Relaxed structures from a DFT study of Sn on B's site at the coherent twin boundary on (111) in BAs (F-43m); a rotation twin

They can include metastable forms, forms that only their symmetry keeps from distorting, and reference structures, such as a clean host or a free molecule. Many lattices were held, and may come from another functional. Learned potentials proposed many of the starting structures, and made any amorphous part.

A periodic cell with the fault and a point defect at one site (144 As, 143 B and 1 Sn atoms, charge +1), relaxed in r2SCAN:
288
Lattice="10.1538 -5.8623 0 0 11.7246 0 0 0 33.2042" pbc="T T T"
As 5.077 -2.931 2.039
As 8.463 -2.931 2.039
As 0.001 0 2.042
As 3.385 0 2.042
As 6.77 0 2.041
As 1.693 2.931 2.042
As 5.077 2.931 2.042
As 8.461 2.931 2.039
As 0.001 5.861 2.039
As 3.385 5.862 2.041
As 6.769 5.861 2.039
As 1.693 8.794 2.039
B 6.77 -3.908 2.722
B 1.693 -0.977 2.729
B 5.078 -0.977 2.729
B 8.463 -0.978 2.728
B 0.001 1.954 2.729
B 3.385 1.954 2.73
B 6.77 1.954 2.729
B 1.693 4.885 2.729
B 5.078 4.885 2.729
B 8.462 4.885 2.728
B 0.001 7.816 2.722
B 3.386 7.817 2.728
As 6.77 -3.908 4.787
As 1.693 -0.978 4.799
As 5.078 -0.978 4.799
As 8.464 -0.978 4.796
As 0.001 1.954 4.799
As 3.386 1.954 4.8
As 6.771 1.954 4.799
As 1.693 4.886 4.799
As 5.078 4.886 4.799
As 8.462 4.885 4.796
As 0.001 7.816 4.787
As 3.386 7.818 4.796
B 8.459 -4.884 5.48
B 3.386 -1.954 5.487
B 6.772 -1.958 5.48
B 1.694 0.977 5.488
B 5.079 0.977 5.488
B 8.467 0.978 5.48
B 0.002 3.908 5.487
B 3.386 3.908 5.488
B 6.771 3.908 5.487
B 1.691 6.842 5.48
B 5.081 6.843 5.48
B 0 9.766 5.48
As 6.775 -1.961 7.545
As 8.471 0.977 7.545
As 10.151 3.901 7.545
As 1.689 6.846 7.545
As 5.082 6.846 7.545
As 8.455 6.839 7.545
As 3.386 -1.955 7.556
As 1.69 0.975 7.557
As 5.082 0.975 7.557
As 0.001 3.908 7.556
As 3.386 3.912 7.557
As 6.771 3.909 7.556
B 5.081 -2.928 8.247
B 8.465 -2.935 8.247
B 3.386 -0.002 8.247
B 6.788 -0.01 8.219
B 1.692 2.932 8.247
B 5.08 2.932 8.247
B 8.461 2.927 8.247
B 0.006 5.863 8.247
B 3.386 5.882 8.219
B 6.766 5.863 8.247
B 10.138 5.853 8.22
B 1.691 8.797 8.247
As 5.083 -2.927 10.342
As 8.464 -2.937 10.342
As 3.386 -0.01 10.342
As 6.804 -0.02 10.295
As 1.685 2.936 10.343
As 5.087 2.937 10.343
As 8.461 2.925 10.342
As 10.121 5.843 10.295
As 0.007 5.864 10.342
As 3.385 5.902 10.295
As 6.764 5.865 10.342
As 1.688 8.798 10.342
B 6.777 -1.96 11.043
B 10.15 -1.952 11.045
B 1.65 0.952 10.975
B 5.121 0.952 10.975
B 8.472 0.974 11.043
B 6.774 3.911 11.045
B 10.147 3.902 11.043
B 3.385 3.958 10.976
B 1.691 6.849 11.043
B 5.079 6.849 11.043
B 8.453 6.836 11.043
B 3.385 9.766 11.044
As 1.406 0.812 13.004
As 5.364 0.812 13.004
As 3.385 4.24 13.004
As 3.384 -1.954 13.116
As 6.806 -1.994 13.123
As 8.515 0.966 13.123
As 0 3.909 13.116
As 6.769 3.909 13.116
As 10.118 3.869 13.123
As 8.409 6.828 13.123
As 1.676 6.89 13.123
As 5.094 6.891 13.123
B 6.769 -3.908 13.829
B 10.069 -3.91 13.824
B 5.121 -1.05 13.824
B 8.47 -0.982 13.826
Sn 3.385 1.954 13.835
B 6.855 1.953 13.824
B 8.453 4.88 13.826
B 1.651 4.959 13.824
B 5.118 4.96 13.824
B 0 7.817 13.829
B 3.385 7.826 13.826
B 1.648 10.675 13.824
As 6.769 -3.908 15.906
As 10.145 -3.915 15.909
As 5.086 -0.981 15.908
As 8.466 -0.98 15.902
As 6.777 1.947 15.909
As 1.694 4.896 15.909
As 5.074 4.896 15.908
As 8.456 4.882 15.902
As -0.001 7.817 15.906
As 3.384 7.823 15.902
As 1.682 10.744 15.908
As 3.384 1.954 16.267
B 8.459 -2.93 16.602
B 6.775 -0.004 16.601
B 10.151 0.001 16.602
B 8.462 2.932 16.602
B 3.383 5.87 16.601
B 6.77 5.863 16.602
B 10.146 5.858 16.601
B 1.691 8.792 16.602
B 5.076 8.791 16.602
B 3.384 -0.056 16.671
B 1.643 2.959 16.671
B 5.124 2.959 16.671
As 8.458 -2.93 18.679
As 3.383 -0.037 18.729
As 6.771 -0.002 18.676
As 10.15 0.001 18.679
As 1.659 2.949 18.728
As 5.108 2.95 18.729
As 8.463 2.933 18.679
As 3.384 5.865 18.676
As 6.771 5.864 18.679
As 10.15 5.86 18.676
As 1.691 8.79 18.679
As 5.076 8.79 18.679
B 8.461 -4.883 19.366
B 6.766 -1.955 19.366
B 10.131 -1.942 19.396
B 1.684 0.973 19.376
B 5.082 0.973 19.376
B 8.46 0.979 19.366
B 3.383 3.915 19.376
B 6.79 3.921 19.396
B 1.689 6.838 19.366
B 5.077 6.838 19.366
B 3.383 9.745 19.396
B 0.001 9.769 19.366
As 8.461 -4.885 21.439
As 6.767 -1.955 21.439
As 1.688 0.975 21.446
As 5.079 0.975 21.446
As 8.46 0.978 21.439
As 3.383 3.911 21.446
As 1.691 6.838 21.439
As 5.076 6.838 21.439
As 0 9.77 21.439
As 10.142 -1.948 21.457
As 6.779 3.914 21.457
As 3.383 9.758 21.457
B 10.149 -3.907 22.131
B 5.076 -0.981 22.131
B 8.453 -0.974 22.135
B 3.383 1.953 22.127
B 6.771 1.955 22.131
B 10.153 1.953 22.126
B 1.688 4.887 22.131
B 5.078 4.887 22.131
B 8.467 4.889 22.136
B 3.383 7.808 22.136
B 6.768 7.816 22.126
B 1.69 10.744 22.131
As 6.768 -3.909 24.195
As 10.152 -3.909 24.199
As 5.076 -0.978 24.199
As 8.457 -0.976 24.201
As 3.384 1.953 24.196
As 6.769 1.954 24.199
As 1.691 4.885 24.199
As 5.077 4.885 24.199
As 8.464 4.887 24.201
As -0.001 7.816 24.195
As 3.384 7.812 24.201
As 1.691 10.746 24.199
B 8.459 -2.931 24.885
B 0 0 24.889
B 3.383 -0.001 24.885
B 6.767 0 24.889
B 10.152 0 24.885
B 1.691 2.931 24.884
B 5.076 2.931 24.884
B 8.462 2.931 24.885
B 3.384 5.86 24.889
B 6.769 5.862 24.885
B 1.691 8.791 24.885
B 5.076 8.792 24.885
As 8.46 -2.932 26.976
As 0 -0.001 26.978
As 3.384 -0.001 26.976
As 6.768 -0.001 26.977
As 1.692 2.93 26.975
As 5.076 2.93 26.975
As 8.461 2.93 26.976
As -0.001 5.862 26.976
As 3.384 5.861 26.978
As 6.768 5.862 26.976
As 1.691 8.792 26.976
As 5.076 8.792 26.976
B 6.769 -3.909 27.668
B 1.692 -0.978 27.668
B 5.076 -0.978 27.668
B 8.461 -0.978 27.668
B -0.001 1.954 27.668
B 3.384 1.953 27.668
B 6.768 1.954 27.668
B 1.691 4.884 27.668
B 5.076 4.884 27.668
B 8.461 4.884 27.668
B -0.001 7.816 27.668
B 3.384 7.816 27.668
As 6.769 -3.909 29.734
As 1.692 -0.978 29.733
As 5.076 -0.978 29.733
As 8.461 -0.978 29.733
As 0 1.953 29.733
As 3.384 1.953 29.734
As 6.769 1.953 29.733
As 1.692 4.884 29.734
As 5.076 4.885 29.733
As 8.461 4.884 29.733
As 0 7.816 29.734
As 3.384 7.816 29.733
B 8.461 -4.886 30.42
B 3.384 -1.954 30.42
B 6.769 -1.955 30.42
B 1.692 0.976 30.42
B 5.077 0.976 30.42
B 8.461 0.976 30.42
B 0 3.907 30.42
B 3.384 3.908 30.42
B 6.768 3.907 30.42
B 1.692 6.839 30.42
B 5.077 6.839 30.42
B 0 9.77 30.42
As 8.462 -4.886 32.489
As 3.385 -1.954 32.488
As 6.769 -1.954 32.488
As 1.692 0.977 32.489
As 5.077 0.977 32.489
As 8.461 0.976 32.489
As 0 3.908 32.488
As 3.385 3.908 32.489
As 6.769 3.907 32.488
As 1.693 6.839 32.488
As 5.077 6.839 32.488
As 0 9.77 32.489
B 5.077 -2.931 33.175
B 8.462 -2.931 33.175
B 0 0 33.176
B 3.385 0 33.177
B 6.769 0 33.176
B 1.693 2.931 33.177
B 5.077 2.931 33.177
B 8.461 2.931 33.175
B 0.001 5.861 33.175
B 3.385 5.862 33.176
B 6.769 5.861 33.175
B 1.693 8.794 33.175

A periodic cell with the fault and a point defect at one site (144 As, 143 B and 1 Sn atoms, charge +1), relaxed in r2SCAN:
288
Lattice="10.1538 -5.8623 0 0 11.7246 0 0 0 33.2042" pbc="T T T"
As 3.385 -0.333 1.927
As 1.405 3.096 1.927
As 5.365 3.096 1.928
As 8.41 -2.921 2.047
As 6.771 -0.001 2.042
As 10.119 0.039 2.047
As 8.515 2.941 2.047
As 3.385 5.862 2.042
As 6.806 5.901 2.048
As 1.676 8.741 2.047
As 5.094 8.742 2.047
As 0 11.723 2.042
B 10.07 -3.908 2.749
B 5.119 -1.052 2.749
B 6.855 1.955 2.749
B 1.65 4.957 2.749
B 5.122 4.957 2.749
B 1.652 10.672 2.748
B 6.77 -3.909 2.753
B 8.454 -0.974 2.75
Sn 3.386 1.953 2.755
B 8.471 4.889 2.75
B 0.001 7.815 2.753
B 3.385 7.806 2.75
As 6.77 -3.909 4.83
As 10.147 -3.902 4.833
As 5.076 -0.989 4.833
As 8.458 -0.976 4.827
As 6.778 1.96 4.833
As 1.683 4.887 4.833
As 5.088 4.887 4.833
As 8.467 4.887 4.827
As 0.001 7.815 4.83
As 3.386 7.809 4.827
As 1.696 10.736 4.833
As 3.386 1.953 5.188
B 6.772 -1.956 5.526
B 10.148 -1.951 5.526
B 8.465 0.975 5.526
B 6.777 3.911 5.526
B 1.694 6.84 5.526
B 5.078 6.84 5.526
B 8.461 6.837 5.526
B 0 9.768 5.526
B 3.386 9.761 5.526
B 1.646 0.949 5.595
B 5.126 0.948 5.595
B 3.386 3.962 5.595
As 6.773 -1.957 7.602
As 10.152 -1.954 7.6
As 8.465 0.974 7.602
As 6.773 3.909 7.6
As 10.152 3.905 7.602
As 1.693 6.842 7.602
As 5.078 6.842 7.602
As 8.459 6.836 7.602
As 3.386 9.766 7.6
As 1.661 0.957 7.65
As 5.11 0.957 7.65
As 3.385 3.944 7.65
B 5.081 -2.931 8.291
B 8.463 -2.935 8.291
B 3.386 -0.008 8.3
B 6.792 -0.014 8.32
B 1.688 2.933 8.3
B 5.084 2.933 8.3
B 8.463 2.927 8.291
B 10.133 5.849 8.32
B 0.004 5.863 8.29
B 3.386 5.887 8.32
B 6.768 5.863 8.29
B 1.691 8.794 8.291
As 5.079 -2.931 10.385
As 8.462 -2.934 10.385
As 3.385 -0.004 10.392
As 6.78 -0.006 10.401
As 1.69 2.932 10.392
As 5.08 2.932 10.392
As 8.462 2.929 10.385
As 0.003 5.862 10.385
As 3.385 5.873 10.401
As 6.768 5.862 10.385
As 10.145 5.856 10.401
As 1.691 8.794 10.385
B 6.772 -1.959 11.084
B 10.152 -1.954 11.079
B 1.69 0.975 11.08
B 5.08 0.975 11.08
B 8.467 0.976 11.084
B 3.385 3.911 11.08
B 6.772 3.909 11.079
B 10.152 3.903 11.084
B 1.69 6.842 11.084
B 5.08 6.842 11.084
B 8.457 6.839 11.084
B 3.385 9.767 11.079
As 8.459 -4.885 13.149
As 3.385 -1.955 13.146
As 6.77 -1.957 13.149
As 1.692 0.977 13.146
As 5.078 0.977 13.146
As 8.464 0.978 13.149
As -0.001 3.909 13.146
As 3.385 3.909 13.146
As 6.77 3.909 13.146
As 1.69 6.841 13.149
As 5.079 6.841 13.149
As -0.001 9.768 13.149
B 6.769 -3.908 13.837
B 5.077 -0.978 13.832
B 8.461 -0.977 13.833
B -0.001 1.954 13.832
B 3.384 1.954 13.831
B 6.77 1.954 13.832
B 1.692 4.886 13.832
B 5.077 4.886 13.832
B 8.461 4.885 13.833
B 0 7.816 13.837
B 3.384 7.816 13.833
B 1.692 10.746 13.832
As 6.769 -3.908 15.904
As 1.692 -0.977 15.901
As 5.076 -0.977 15.901
As 8.461 -0.977 15.902
As -0.001 1.955 15.901
As 3.384 1.954 15.901
As 6.769 1.955 15.901
As 1.692 4.886 15.901
As 5.077 4.886 15.901
As 8.461 4.886 15.902
As -0.001 7.817 15.904
As 3.384 7.817 15.902
B 5.076 -2.931 16.589
B 8.461 -2.931 16.589
B -0.001 0 16.588
B 3.384 0 16.587
B 6.768 0 16.588
B 1.692 2.931 16.587
B 5.076 2.931 16.587
B 8.461 2.932 16.589
B -0.001 5.862 16.589
B 3.384 5.863 16.588
B 6.769 5.862 16.589
B 1.692 8.794 16.589
As 5.076 -2.93 18.657
As 8.461 -2.93 18.657
As -0.001 0.001 18.657
As 3.384 0.001 18.657
As 6.768 0.001 18.657
As 1.691 2.932 18.657
As 5.076 2.932 18.657
As 8.46 2.932 18.657
As -0.001 5.863 18.657
As 3.384 5.863 18.657
As 6.768 5.863 18.657
As 1.692 8.794 18.657
B 8.461 -4.885 19.344
B 3.383 -1.953 19.344
B 6.768 -1.953 19.344
B 1.691 0.978 19.344
B 5.076 0.978 19.344
B 8.46 0.978 19.344
B -0.001 3.909 19.344
B 3.384 3.909 19.344
B 6.768 3.909 19.344
B 10.153 3.909 19.344
B 1.691 6.84 19.344
B 5.076 6.84 19.344
As 8.461 -4.884 21.413
As 3.384 -1.953 21.412
As 6.768 -1.953 21.413
As 10.153 -1.953 21.412
As 1.691 0.978 21.413
As 5.076 0.978 21.413
As 8.46 0.978 21.413
As 3.384 3.909 21.413
As 6.768 3.909 21.412
As 1.691 6.84 21.413
As 5.076 6.84 21.413
As -0.001 9.771 21.413
B 6.768 -3.908 22.1
B 10.153 -3.907 22.099
B 1.692 -0.977 22.1
B 5.075 -0.977 22.1
B 8.46 -0.976 22.1
B 3.383 1.955 22.1
B 6.768 1.955 22.1
B 10.153 1.955 22.1
B 1.691 4.886 22.1
B 5.076 4.886 22.1
B 8.46 4.886 22.1
B 3.383 7.817 22.1
As 6.768 -3.907 24.167
As 1.692 -0.976 24.167
As 5.075 -0.976 24.167
As 8.46 -0.976 24.167
As -0.001 1.956 24.167
As 3.384 1.955 24.168
As 6.768 1.955 24.167
As 1.691 4.885 24.167
As 5.076 4.885 24.167
As 8.461 4.886 24.167
As -0.001 7.817 24.167
As 3.384 7.817 24.167
B 5.076 -2.931 24.857
B 8.46 -2.931 24.857
B 0 0.001 24.853
B 3.383 0.001 24.857
B 6.767 0.001 24.853
B 10.153 0.001 24.857
B 1.691 2.932 24.857
B 5.076 2.932 24.857
B 8.461 2.932 24.857
B 3.383 5.861 24.853
B 6.768 5.863 24.857
B 1.691 8.794 24.857
As 8.46 -2.93 26.947
As 0.002 0.002 26.941
As 3.384 0 26.949
As 6.766 0.002 26.941
As 10.152 0.001 26.947
As 1.692 2.931 26.949
As 5.076 2.931 26.948
As 8.462 2.932 26.947
As 3.384 5.859 26.941
As 6.77 5.863 26.947
As 1.692 8.793 26.947
As 5.076 8.792 26.947
B 6.769 -3.908 27.643
B 1.691 -0.976 27.64
B 5.077 -0.977 27.64
B 8.455 -0.973 27.634
B -0.001 1.954 27.64
B 3.384 1.954 27.645
B 6.769 1.954 27.64
B 1.692 4.886 27.64
B 5.076 4.886 27.64
B 8.467 4.889 27.634
B -0.001 7.817 27.643
B 3.384 7.81 27.634
As 6.769 -3.909 29.71
As 10.151 -3.907 29.705
As 5.076 -0.98 29.705
As 8.449 -0.971 29.694
As 3.384 1.954 29.714
As 6.771 1.956 29.705
As 1.689 4.886 29.705
As 5.079 4.886 29.705
As 8.473 4.892 29.694
As 0 7.816 29.71
As 3.384 7.803 29.694
As 1.693 10.744 29.705
B 8.463 -4.883 30.399
B 6.766 -1.954 30.399
B 10.136 -1.944 30.37
B 1.691 0.976 30.399
B 5.078 0.976 30.399
B 8.46 0.979 30.399
B 3.385 3.909 30.399
B 6.787 3.918 30.37
B 1.691 6.836 30.399
B 5.078 6.836 30.399
B 3.384 9.75 30.37
B 0.003 9.771 30.399
As 10.121 -1.936 32.425
As 6.803 3.927 32.425
As 3.385 9.731 32.425
As 8.464 -4.881 32.472
As 6.764 -1.956 32.472
As 1.684 0.971 32.472
As 5.086 0.971 32.472
As 8.46 0.981 32.472
As 3.385 3.918 32.472
As 1.689 6.834 32.472
As 5.081 6.835 32.472
As 0.006 9.769 32.472
B 3.385 -0.051 33.098
B 1.649 2.956 33.098
B 5.121 2.956 33.098
B 8.453 -2.929 33.167
B 6.774 -0.003 33.171
B 10.147 0.005 33.167
B 8.471 2.933 33.167
B 3.385 5.867 33.171
B 6.777 5.868 33.168
B 10.15 5.859 33.171
B 1.691 8.784 33.167
B 5.079 8.784 33.167

A periodic cell with the fault and a point defect at one site (144 As, 143 B and 1 Sn atoms, charge +1), relaxed in r2SCAN:
288
Lattice="10.1538 -5.8623 0 0 11.7246 0 0 0 33.2042" pbc="T T T"
As 5.072 -2.928 2.063
As 8.451 -2.928 2.07
As 3.392 0.007 2.07
As 6.769 0 2.067
As 1.702 2.935 2.07
As 5.082 2.934 2.063
As 8.463 2.921 2.07
As 0 5.857 2.063
As 3.384 5.863 2.067
As 6.761 5.87 2.07
As 1.69 8.783 2.07
As 0 0 2.427
B 6.762 -3.904 2.762
B 1.74 -1.004 2.832
B 5.078 -0.977 2.763
B 8.461 -0.975 2.763
B 0 2.01 2.832
B 3.391 1.958 2.762
B 6.767 1.953 2.763
B 1.692 4.888 2.763
B 5.075 4.885 2.763
B 8.413 4.858 2.833
B 0 7.809 2.762
B 3.386 7.816 2.763
As 6.766 -3.907 4.837
As 5.079 -0.978 4.84
As 8.461 -0.974 4.84
As 3.387 1.956 4.837
As 6.766 1.953 4.84
As 1.692 4.889 4.84
As 5.073 4.884 4.84
As 0 7.814 4.837
As 3.387 7.815 4.84
As 1.724 -0.995 4.89
As 0 1.991 4.89
As 8.429 4.867 4.89
B 8.455 -4.881 5.537
B 6.771 -1.953 5.527
B 1.698 0.981 5.537
B 5.076 0.975 5.527
B 8.459 0.979 5.527
B 3.382 3.909 5.527
B 1.694 6.841 5.527
B 5.077 6.837 5.527
B 0 9.764 5.537
B 3.406 -1.966 5.556
B 0 3.934 5.556
B 6.747 3.896 5.556
As 8.458 -4.883 7.606
As 3.395 -1.96 7.615
As 6.77 -1.954 7.599
As 1.695 0.979 7.606
As 5.076 0.976 7.599
As 8.461 0.978 7.599
As 0 3.921 7.615
As 3.383 3.908 7.599
As 6.758 3.902 7.615
As 1.692 6.84 7.599
As 5.077 6.839 7.599
As 0 9.767 7.606
B 5.083 -2.935 8.297
B 8.461 -2.927 8.291
B 0 0 8.288
B 3.387 -0.002 8.291
B 6.769 0 8.287
B 1.692 2.935 8.291
B 5.07 2.927 8.297
B 8.458 2.93 8.291
B 0 5.87 8.297
B 3.384 5.863 8.287
B 6.766 5.861 8.291
B 1.695 8.792 8.291
As 5.08 -2.933 10.384
As 8.461 -2.93 10.382
As 0 0 10.38
As 3.386 0 10.382
As 6.769 0 10.38
As 1.693 2.933 10.382
As 5.074 2.93 10.385
As 8.461 2.931 10.382
As 0 5.867 10.385
As 3.385 5.863 10.38
As 6.768 5.862 10.382
As 1.693 8.793 10.382
B 8.461 -4.885 11.072
B 3.386 -1.955 11.072
B 6.77 -1.953 11.074
B 1.692 0.977 11.072
B 5.077 0.976 11.074
B 8.46 0.978 11.074
B 0 3.91 11.072
B 3.384 3.909 11.074
B 6.768 3.908 11.072
B 1.693 6.84 11.074
B 5.077 6.839 11.074
B 0 9.771 11.072
As 8.462 -4.885 13.138
As 3.386 -1.954 13.138
As 6.77 -1.953 13.139
As 1.693 0.977 13.138
As 5.078 0.977 13.139
As 8.461 0.977 13.14
As 0.001 3.909 13.138
As 3.385 3.909 13.139
As 6.769 3.908 13.139
As 1.693 6.84 13.139
As 5.077 6.839 13.139
As 0.001 9.771 13.138
B 6.77 -3.908 13.825
B 1.693 -0.977 13.824
B 5.077 -0.977 13.825
B 8.462 -0.977 13.826
B 0 1.954 13.824
B 3.385 1.954 13.825
B 6.769 1.954 13.826
B 1.693 4.886 13.826
B 5.077 4.885 13.825
B 8.462 4.885 13.824
B 0 7.817 13.825
B 3.385 7.817 13.826
As 6.77 -3.908 15.894
As 1.693 -0.977 15.894
As 5.078 -0.977 15.894
As 8.463 -0.977 15.894
As 0.001 1.954 15.894
As 3.386 1.954 15.894
As 6.77 1.955 15.894
As 1.693 4.886 15.894
As 5.078 4.886 15.894
As 8.462 4.886 15.894
As 0.001 7.817 15.894
As 3.385 7.817 15.894
B 5.077 -2.931 16.581
B 8.462 -2.931 16.581
B 0.001 0 16.581
B 3.385 0 16.581
B 6.77 0 16.581
B 1.693 2.931 16.581
B 5.078 2.932 16.581
B 8.462 2.932 16.581
B 0.001 5.862 16.581
B 3.385 5.863 16.581
B 6.77 5.863 16.581
B 1.693 8.794 16.581
As 5.078 -2.93 18.649
As 8.463 -2.931 18.65
As 3.386 0.001 18.65
As 6.77 0 18.649
As 1.693 2.931 18.65
As 5.078 2.932 18.649
As 8.463 2.932 18.65
As 0.001 5.862 18.649
As 3.386 5.863 18.649
As 6.77 5.863 18.65
As 1.693 8.794 18.65
As 0.001 0.001 18.65
B 8.462 -4.885 19.337
B 3.385 -1.953 19.337
B 6.77 -1.954 19.336
B 1.693 0.977 19.337
B 5.078 0.978 19.336
B 8.463 0.977 19.336
B 0.001 3.908 19.337
B 3.386 3.908 19.336
B 6.771 3.909 19.337
B 1.693 6.84 19.336
B 5.078 6.84 19.336
B 0.001 9.771 19.337
As 8.463 -4.885 21.406
As 3.385 -1.953 21.406
As 6.77 -1.954 21.404
As 1.694 0.978 21.406
As 5.078 0.978 21.404
As 8.463 0.977 21.404
As 0.001 3.908 21.406
As 3.386 3.909 21.404
As 6.771 3.909 21.406
As 1.693 6.839 21.404
As 5.078 6.84 21.404
As 0.001 9.771 21.406
B 6.77 -3.908 22.093
B 1.693 -0.976 22.094
B 5.078 -0.975 22.092
B 8.461 -0.977 22.091
B 0.001 1.954 22.094
B 3.386 1.955 22.093
B 6.771 1.954 22.091
B 1.694 4.885 22.092
B 5.078 4.887 22.091
B 8.463 4.886 22.094
B 0.001 7.816 22.093
B 3.385 7.816 22.091
As 6.769 -3.907 24.161
As 1.693 -0.976 24.162
As 5.078 -0.975 24.158
As 8.461 -0.978 24.158
As 0.001 1.954 24.162
As 3.387 1.956 24.161
As 6.772 1.954 24.158
As 1.695 4.885 24.158
As 5.078 4.888 24.158
As 8.463 4.886 24.162
As 0.001 7.815 24.161
As 3.384 7.816 24.158
B 5.073 -2.928 24.844
B 8.462 -2.93 24.85
B 3.386 0 24.85
B 1.693 2.932 24.85
B 5.083 2.935 24.844
B 8.462 2.931 24.85
B 0.001 5.857 24.844
B 6.77 5.863 24.85
B 1.694 8.794 24.85
B 0.001 0 24.855
B 6.77 0 24.852
B 3.386 5.863 24.852
As 5.066 -2.924 26.93
As 8.459 -2.93 26.94
As 0.001 0 26.949
As 3.388 0.003 26.94
As 6.77 0 26.945
As 1.697 2.933 26.941
As 5.09 2.939 26.93
As 8.463 2.928 26.941
As 0.001 5.849 26.93
As 3.385 5.863 26.944
As 6.767 5.865 26.94
As 1.692 8.79 26.94
B 6.752 -3.897 27.612
B 1.695 -0.977 27.64
B 5.076 -0.974 27.64
B 8.461 -0.979 27.64
B 0.001 1.956 27.64
B 3.404 1.965 27.612
B 6.773 1.955 27.64
B 1.694 4.883 27.64
B 5.079 4.888 27.64
B 8.461 4.885 27.64
B 0.001 7.796 27.612
B 3.383 7.817 27.64
As 6.736 -3.889 29.663
As 1.702 -0.982 29.709
As 5.076 -0.972 29.71
As 8.458 -0.981 29.71
As 0 1.965 29.709
As 3.419 1.974 29.663
As 6.775 1.953 29.71
As 1.696 4.882 29.71
As 5.079 4.891 29.71
As 8.453 4.88 29.709
As 0 7.778 29.663
As 3.38 7.816 29.71
B 8.419 -4.86 30.335
B 1.736 1.003 30.335
B 0 9.721 30.335
B 3.39 -1.956 30.408
B 6.763 -1.947 30.405
B 5.086 0.98 30.405
B 8.46 0.968 30.405
B 0 3.914 30.408
B 3.392 3.915 30.405
B 6.765 3.906 30.408
B 1.695 6.831 30.405
B 5.069 6.843 30.405
As 8.174 -4.719 32.368
As 1.979 1.143 32.368
As 0 9.439 32.369
As 3.385 -1.954 32.482
As 6.734 -1.914 32.489
As 8.444 0.926 32.489
As 5.129 0.988 32.489
As 0 3.909 32.482
As 3.42 3.948 32.489
As 6.769 3.908 32.482
As 1.709 6.789 32.489
As 5.024 6.85 32.489
B 5.069 -2.926 33.191
B 8.418 -2.858 33.189
Sn 0 0 33.198
B 3.469 0.002 33.189
B 6.769 0 33.194
B 5.085 2.936 33.191
B 8.42 2.857 33.189
B 1.736 3.004 33.189
B 0 5.853 33.191
B 3.385 5.863 33.194
B 6.684 5.864 33.189
B 1.734 8.72 33.189
